Relaxed surfaces of BInP2 (I-42d)

Miller indices refer to the conventional cell with roughly a = 5.2 Å, c = 9.9 Å. A slab's termination, or an adsorbate's site, needn't be the most stable one. Unless it was free, the lattice is the bulk crystal's, which may come from another functional.

A (110) slab (6 B, 6 In and 12 P atoms), relaxed in r2SCAN+rVV10:
24
Lattice="6.1618 0 0 -1.5521 5.9631 0 0 0 24.3773" pbc="T T F"
P -0.757 4.936 6.976
In 2.955 0.136 7.665
P 3.414 2.673 7.66
B 5.279 3.294 7.927
P 0.415 2.402 9.022
In 4.633 5.864 9.271
B 2.333 2.923 9.357
P 2.345 4.905 9.711
P 3.115 1.924 10.937
In -0.748 2.892 11.249
B 1.571 5.895 11.286
P -0.37 5.391 11.499
P 2.711 5.391 12.879
In 2.333 2.892 13.129
B -1.51 5.895 13.092
P 0.034 1.924 13.44
P -0.736 4.905 14.666
B -0.748 2.923 15.02
In 1.552 5.864 15.106
P 3.496 2.402 15.355
B 2.199 3.294 16.45
In 6.036 0.136 16.712
P 0.333 2.673 16.717
P 2.324 4.936 17.401

A (102) slab (12 B, 12 In and 24 P atoms), relaxed in r2SCAN+rVV10:
48
Lattice="5.3296 0 0 0 14.4457 0 0 0 23.9206" pbc="T T F"
P 1.459 4.236 7.002
P 0.766 0.109 7.325
P 1.822 7.372 7.315
In 2.401 1.989 7.661
P 1.221 10.492 7.698
In 2.409 12.687 7.724
B 2.396 5.646 7.923
B 2.458 9.048 8.091
P 4.081 9.324 9.012
In 0.098 3.62 9.136
In 0.069 7.21 9.127
P 4.46 12.639 9.203
B 0.101 14.41 9.236
B 0.012 10.855 9.277
P 3.656 5.424 9.36
P 4.102 1.475 9.496
P 1.402 0.148 10.772
B 2.74 1.648 11.028
P 1.824 3.451 11.036
B 2.744 5.245 11.146
In 2.689 8.851 11.112
P 0.94 10.685 11.075
In 2.735 12.462 11.068
P 1.382 6.72 11.274
P 4.046 5.439 12.646
P 3.605 1.473 12.846
In 0.024 3.307 12.808
B 0.079 6.913 12.775
P 4.488 8.708 12.885
B 0.075 10.51 12.893
In 0.071 14.143 12.852
P 4.066 12.01 13.149
P 1.437 10.683 14.425
B 2.677 1.303 14.643
P 0.992 6.734 14.56
B 2.766 12.194 14.684
P 1.795 13.965 14.717
In 2.734 4.948 14.794
In 2.763 8.539 14.784
P 1.416 2.834 14.908
B 5.123 3.11 15.83
B 5.061 6.513 15.998
P 3.886 1.667 16.223
In 5.074 13.917 16.197
In 5.066 10.17 16.26
P 4.487 4.786 16.605
P 3.431 12.05 16.596
P 4.124 7.922 16.918

A (001) slab (12 B, 12 In and 24 P atoms), relaxed in r2SCAN+rVV10 with the first 20 atoms held:
48
Lattice="7.5371 0 0 0 7.5371 0 0 0 28.965" pbc="T T F"
In 1.884 1.884 12.045
B 5.653 1.884 12.045
B 1.884 5.653 12.045
In 5.653 5.653 12.045
P 7.229 1.576 13.264
P 4.076 2.192 13.264
P 3.461 5.345 13.264
P 0.308 5.961 13.264
B 0 0 14.482
In 3.769 0 14.482
In 0 3.769 14.482
B 3.769 3.769 14.482
P 1.576 0.308 15.701
P 2.192 3.461 15.701
P 5.345 4.076 15.701
P 5.961 7.229 15.701
B 1.884 1.884 16.92
In 5.653 1.884 16.92
In 1.884 5.653 16.92
B 5.653 5.653 16.92
In 1.919 2.062 5.98
P 7.373 5.149 8.269
B 5.652 5.65 8.35
P 3.932 6.15 8.269
P 2.981 1.641 8.507
P 0.784 2.129 8.509
In 3.842 3.821 9.501
In 7.463 7.48 9.494
B 3.622 0.06 9.682
B 0.148 3.705 9.685
P 5.289 0.325 10.796
P 6.018 3.444 10.799
P 1.68 4.087 10.857
P 2.087 7.219 10.855
P 7.219 5.449 18.109
P 4.087 5.856 18.109
P 3.444 1.52 18.167
P 0.325 2.248 18.168
B 0.063 3.915 19.281
B 3.705 7.39 19.281
In 7.481 0.074 19.469
In 3.823 3.695 19.467
P 1.641 4.555 20.458
P 2.128 6.752 20.457
B 5.652 1.884 20.614
P 5.151 0.164 20.695
P 6.153 3.604 20.695
In 1.923 5.645 22.991

A (211) slab (10 B, 10 In and 20 P atoms), relaxed in r2SCAN+rVV10 with the first 14 atoms held:
40
Lattice="6.1618 0 0 -0.7528 9.7062 0 0 0 25.8162" pbc="T T F"
B 3.857 1.284 11.222
P 1.929 1.627 11.7
In 2.328 7.511 11.801
In 1.552 4.032 12.379
P 5.409 5.063 12.48
P 0.023 8.303 12.468
P 5.009 1.135 12.869
B 0.776 0.553 12.958
B 5.409 6.78 13.537
P 3.481 7.123 14.016
In 4.633 3.3 14.116
In 3.104 9.527 14.695
P 1.552 0.852 14.795
P 2.328 4.092 14.784
In 0.383 5.693 6.449
In 3.991 5.247 7.43
P 1.797 3.935 7.811
P 2.115 7.018 7.933
P 0.317 9.568 8.074
B 1.875 8.791 8.754
B 1.543 5.441 9.076
In 0.784 2.017 9.384
P 5.713 5.741 9.436
P 4.549 2.767 10.009
In 5.4 8.21 9.968
P 3.107 9.288 10.156
B 4.611 4.654 10.679
P 2.723 5.35 10.66
P 0.368 6.544 15.187
B 2.316 6.041 15.321
B 1.553 2.527 15.895
In 0.184 8.721 16.328
P 5.786 2.952 16.435
In 4.976 5.357 16.852
B 4.514 1.638 17.019
P 4.143 9.508 17.042
P 2.676 6.431 17.32
P 2.72 1.955 17.565
B 2.72 8.416 17.568
P 1.411 9.57 18.335
